Relaxed structures: I41/amd LuVO4(100) on P63/mmc InSe(0001)

2 cells of LuVO4(100) on 6 of InSe(0001), with [010] along [1-100]; the film is strained by +0.4% and −2.5% in the plane and +0.9% along its normal. The learned potential PET-MAD placed the film on the substrate, for up to three pairs of terminations. DFT then relaxed up to 6 Å on each side of the interface, with the rest of the substrate held and the rest of the film rigid, and the same atoms of each slab alone.

The interface (36 In, 24 Lu, 96 O, 36 Se and 24 V atoms), relaxed in r2SCAN+rVV10:
216
Lattice="0 6.9726 0 -12.0769 0 0 0 0 60.48" pbc="T T F"
Se -12.07 2.33 7.871
Se -8.045 2.33 7.871
Se -4.019 2.33 7.871
Se -10.058 5.816 7.871
Se -6.032 5.816 7.871
Se -2.006 5.816 7.871
In -10.058 1.17 9.14
In -6.033 1.17 9.14
In -2.007 1.17 9.14
In -12.071 4.656 9.14
In -8.045 4.656 9.14
In -4.02 4.656 9.14
In -10.064 1.162 11.938
In -6.038 1.162 11.938
In -2.013 1.162 11.938
In -8.051 4.648 11.938
In -4.026 4.648 11.938
In 0 4.648 11.938
Se -8.051 2.324 13.206
Se -4.026 2.324 13.206
Se 0 2.324 13.206
Se -10.064 5.81 13.206
Se -6.038 5.81 13.206
Se -2.013 5.81 13.206
Se -10.064 1.162 16.335
Se -6.038 1.162 16.335
Se -2.013 1.162 16.335
Se -8.051 4.648 16.335
Se -4.026 4.648 16.335
Se 0 4.648 16.335
In -8.051 2.324 17.603
In -4.026 2.324 17.603
In 0 2.324 17.603
In -10.064 5.81 17.603
In -6.038 5.81 17.603
In -2.013 5.81 17.603
In -8.051 2.324 20.394
In -4.026 2.324 20.394
In 0 2.324 20.394
In -10.064 5.81 20.394
In -6.038 5.81 20.394
In -2.013 5.81 20.394
Se -10.064 1.162 21.661
Se -6.038 1.162 21.661
Se -2.013 1.162 21.661
Se -8.051 4.648 21.661
Se -4.026 4.648 21.661
Se 0 4.648 21.661
Se -8.051 2.324 24.79
Se -4.026 2.324 24.79
Se 0 2.324 24.79
Se -10.064 5.81 24.79
Se -6.038 5.81 24.79
Se -2.013 5.81 24.79
In -6.042 1.158 26.049
In -2.01 1.16 26.044
In -8.048 4.643 26.048
In -0.004 4.647 26.045
In -10.064 1.172 26.075
In -4.026 4.658 26.076
In -6.042 1.145 28.83
In -2.012 1.174 28.82
In -8.056 4.632 28.827
In -0.01 4.662 28.822
In -10.074 1.178 28.88
In -4.024 4.661 28.881
Se -8.026 2.315 30.131
Se -4.032 2.315 30.062
Se -0.032 2.351 30.122
Se -10.064 5.805 30.06
Se -6.073 5.799 30.128
Se -1.992 5.836 30.126
O -4.516 0.483 32.521
O -10.552 0.694 32.521
O -9.664 3.964 32.52
O -3.628 4.185 32.519
O -2.208 1.879 33.532
O -5.934 2.786 33.535
O -11.972 5.364 33.531
O -8.245 6.27 33.534
V -9.386 0.589 33.701
V -3.348 0.587 33.699
V -10.833 4.071 33.698
V -4.795 4.078 33.699
Lu -6.329 0.597 33.845
Lu -0.29 0.58 33.843
O -8.263 1.889 33.8
O -11.956 2.773 33.796
Lu -7.852 4.082 33.844
Lu -1.813 4.068 33.842
O -5.918 5.377 33.797
O -2.224 6.261 33.796
O -10.405 0.483 35.08
O -4.366 0.693 35.08
O -3.775 3.972 35.079
O -9.815 4.18 35.079
O -6.746 0.562 35.968
O -0.709 0.619 35.967
O -7.435 4.051 35.967
O -1.395 4.108 35.966
Lu -10.855 0.594 37.245
Lu -4.816 0.59 37.245
O -8.924 1.899 37.237
O -11.296 2.77 37.236
Lu -9.364 4.076 37.244
Lu -3.326 4.08 37.244
O -5.258 5.386 37.24
O -2.885 6.257 37.241
V -7.853 0.586 37.268
V -1.814 0.599 37.268
O -2.877 1.913 37.27
O -5.266 2.757 37.269
V -6.328 4.072 37.267
V -0.29 4.084 37.266
O -11.305 5.4 37.273
O -8.915 6.243 37.274
O -6.818 0.596 38.604
O -0.78 0.596 38.604
O -7.364 4.075 38.602
O -1.325 4.075 38.602
O -10.391 0.594 39.415
O -4.352 0.594 39.415
O -9.83 4.075 39.413
O -3.791 4.075 39.413
V -9.359 0.591 40.759
Lu -6.34 0.592 40.76
V -3.321 0.591 40.759
Lu -0.301 0.592 40.76
O -8.325 1.934 40.762
O -2.287 1.934 40.762
O -11.891 2.738 40.763
O -5.853 2.738 40.763
V -10.859 4.079 40.759
Lu -7.841 4.076 40.761
V -4.821 4.079 40.759
Lu -1.802 4.076 40.761
O -11.894 5.418 40.757
O -5.856 5.418 40.757
O -8.33 6.219 40.756
O -2.292 6.219 40.756
O -10.383 0.589 42.107
O -4.344 0.589 42.107
O -9.838 4.082 42.109
O -3.799 4.082 42.109
O -6.81 0.589 42.918
O -0.772 0.589 42.918
O -7.371 4.081 42.921
O -1.333 4.081 42.921
Lu -10.86 0.59 44.266
V -7.84 0.592 44.264
Lu -4.821 0.59 44.266
V -1.801 0.592 44.264
O -8.875 1.932 44.262
O -2.837 1.932 44.262
O -11.35 2.733 44.261
O -5.311 2.733 44.261
Lu -9.359 4.079 44.265
V -6.34 4.078 44.264
Lu -3.32 4.079 44.265
V -0.301 4.078 44.264
O -11.345 5.42 44.267
O -5.306 5.42 44.267
O -8.872 6.224 44.268
O -2.834 6.224 44.268
O -6.818 0.596 45.614
O -0.78 0.596 45.614
O -7.364 4.075 45.612
O -1.325 4.075 45.612
O -10.391 0.594 46.426
O -4.352 0.594 46.426
O -9.83 4.075 46.423
O -3.791 4.075 46.423
V -9.358 0.591 47.763
Lu -6.352 0.593 47.798
V -3.32 0.591 47.763
Lu -0.314 0.593 47.798
O -8.295 1.906 47.784
O -2.256 1.906 47.784
O -11.92 2.763 47.783
O -5.881 2.763 47.783
V -10.858 4.078 47.764
Lu -7.825 4.078 47.798
V -4.819 4.078 47.764
Lu -1.786 4.078 47.798
O -11.924 5.391 47.777
O -5.885 5.391 47.777
O -8.298 6.246 47.774
O -2.26 6.246 47.774
O -10.439 0.585 49.077
O -4.401 0.585 49.077
O -9.777 4.08 49.078
O -3.739 4.08 49.078
O -6.803 0.584 49.992
O -0.764 0.584 49.992
O -7.373 4.078 49.993
O -1.335 4.078 49.993
Lu -10.869 0.588 51.218
Lu -4.831 0.588 51.218
Lu -9.344 4.076 51.217
Lu -3.306 4.076 51.217
V -7.802 0.589 51.395
V -1.763 0.589 51.395
O -8.932 1.885 51.428
O -2.894 1.885 51.428
O -11.285 2.775 51.429
O -5.246 2.775 51.429
V -6.372 4.075 51.394
V -0.333 4.075 51.394
O -11.281 5.372 51.436
O -5.242 5.372 51.436
O -8.93 6.264 51.437
O -2.891 6.264 51.437
O -6.636 0.592 52.575
O -0.598 0.592 52.575
O -7.539 4.072 52.573
O -1.501 4.072 52.573

The strained slab of I41/amd LuVO4(100) alone (24 Lu, 96 O and 24 V atoms), relaxed in r2SCAN+rVV10:
144
Lattice="0 6.9726 0 -12.0769 0 0 0 0 33.6" pbc="T T F"
O -10.569 0.602 6.788
O -4.531 0.601 6.788
O -9.656 4.086 6.787
O -3.618 4.087 6.787
O -8.26 1.899 7.936
O -2.221 1.899 7.934
O -11.966 2.788 7.935
O -5.928 2.789 7.934
O -11.967 5.385 7.932
O -5.928 5.386 7.934
O -8.26 6.275 7.933
O -2.222 6.275 7.935
V -9.398 0.601 7.963
V -3.359 0.601 7.963
V -10.828 4.087 7.962
V -4.79 4.087 7.962
Lu -6.332 0.601 8.135
Lu -0.293 0.601 8.135
Lu -7.856 4.088 8.134
Lu -1.817 4.087 8.134
O -10.407 0.599 9.359
O -4.369 0.601 9.359
O -9.82 4.089 9.358
O -3.781 4.087 9.358
O -6.752 0.6 10.256
O -0.713 0.6 10.256
O -7.436 4.089 10.255
O -1.398 4.089 10.255
Lu -10.857 0.601 11.527
Lu -4.819 0.601 11.527
O -8.924 1.916 11.541
O -2.885 1.916 11.541
O -11.304 2.773 11.54
O -5.266 2.772 11.54
Lu -9.37 4.088 11.526
Lu -3.331 4.088 11.526
O -11.304 5.403 11.544
O -5.266 5.403 11.544
O -8.923 6.259 11.545
O -2.885 6.259 11.545
V -7.857 0.602 11.556
V -1.819 0.602 11.556
V -6.332 4.087 11.555
V -0.293 4.087 11.555
O -6.823 0.605 12.892
O -0.784 0.605 12.892
O -7.368 4.084 12.889
O -1.329 4.084 12.889
O -10.395 0.604 13.703
O -4.357 0.604 13.703
O -9.834 4.084 13.7
O -3.796 4.084 13.7
V -9.363 0.601 15.047
Lu -6.344 0.602 15.048
V -3.325 0.601 15.047
Lu -0.305 0.602 15.048
O -8.33 1.943 15.05
O -2.291 1.943 15.05
V -10.863 4.088 15.046
Lu -7.845 4.086 15.048
V -4.825 4.088 15.046
Lu -1.806 4.086 15.048
O -11.899 5.428 15.044
O -5.86 5.428 15.044
O -8.335 6.228 15.044
O -2.296 6.228 15.044
O -11.896 2.747 15.05
O -5.857 2.747 15.05
O -10.387 0.598 16.394
O -4.349 0.598 16.394
O -9.842 4.091 16.397
O -3.803 4.091 16.397
O -6.815 0.598 17.205
O -0.776 0.598 17.205
O -7.376 4.09 17.208
O -1.337 4.09 17.208
O -8.879 1.942 18.549
O -2.841 1.942 18.549
O -11.354 2.742 18.549
O -5.315 2.742 18.549
Lu -10.864 0.599 18.553
V -7.844 0.602 18.551
Lu -4.826 0.599 18.553
V -1.806 0.602 18.551
Lu -9.363 4.088 18.553
V -6.344 4.087 18.552
Lu -3.325 4.088 18.553
V -0.306 4.087 18.552
O -11.349 5.429 18.555
O -5.311 5.429 18.555
O -8.877 6.233 18.555
O -2.838 6.233 18.555
O -6.823 0.605 19.902
O -0.784 0.605 19.902
O -7.368 4.084 19.899
O -1.329 4.084 19.899
O -10.395 0.604 20.713
O -4.357 0.604 20.713
O -9.834 4.084 20.71
O -3.796 4.084 20.71
V -9.362 0.6 22.05
Lu -6.357 0.603 22.086
V -3.324 0.6 22.05
Lu -0.318 0.603 22.086
O -8.299 1.915 22.072
O -2.26 1.915 22.072
O -11.924 2.772 22.07
O -5.886 2.772 22.07
V -10.862 4.088 22.051
Lu -7.829 4.087 22.085
V -4.824 4.088 22.051
Lu -1.79 4.087 22.085
O -11.928 5.401 22.064
O -5.889 5.401 22.064
O -8.302 6.255 22.061
O -2.264 6.255 22.061
O -10.443 0.594 23.364
O -4.405 0.594 23.364
O -9.782 4.089 23.365
O -3.743 4.089 23.365
O -6.807 0.593 24.279
O -0.768 0.593 24.279
O -7.377 4.087 24.28
O -1.339 4.087 24.28
Lu -10.874 0.598 25.505
Lu -4.835 0.598 25.505
Lu -9.348 4.085 25.505
Lu -3.31 4.085 25.505
V -7.806 0.598 25.682
V -1.768 0.598 25.682
O -8.936 1.894 25.716
O -2.898 1.894 25.716
O -11.289 2.785 25.716
O -5.251 2.785 25.716
V -6.376 4.085 25.682
V -0.338 4.085 25.682
O -11.285 5.381 25.724
O -5.246 5.381 25.724
O -8.934 6.273 25.724
O -2.895 6.273 25.724
O -6.641 0.601 26.862
O -0.602 0.601 26.862
O -7.544 4.082 26.861
O -1.505 4.082 26.861
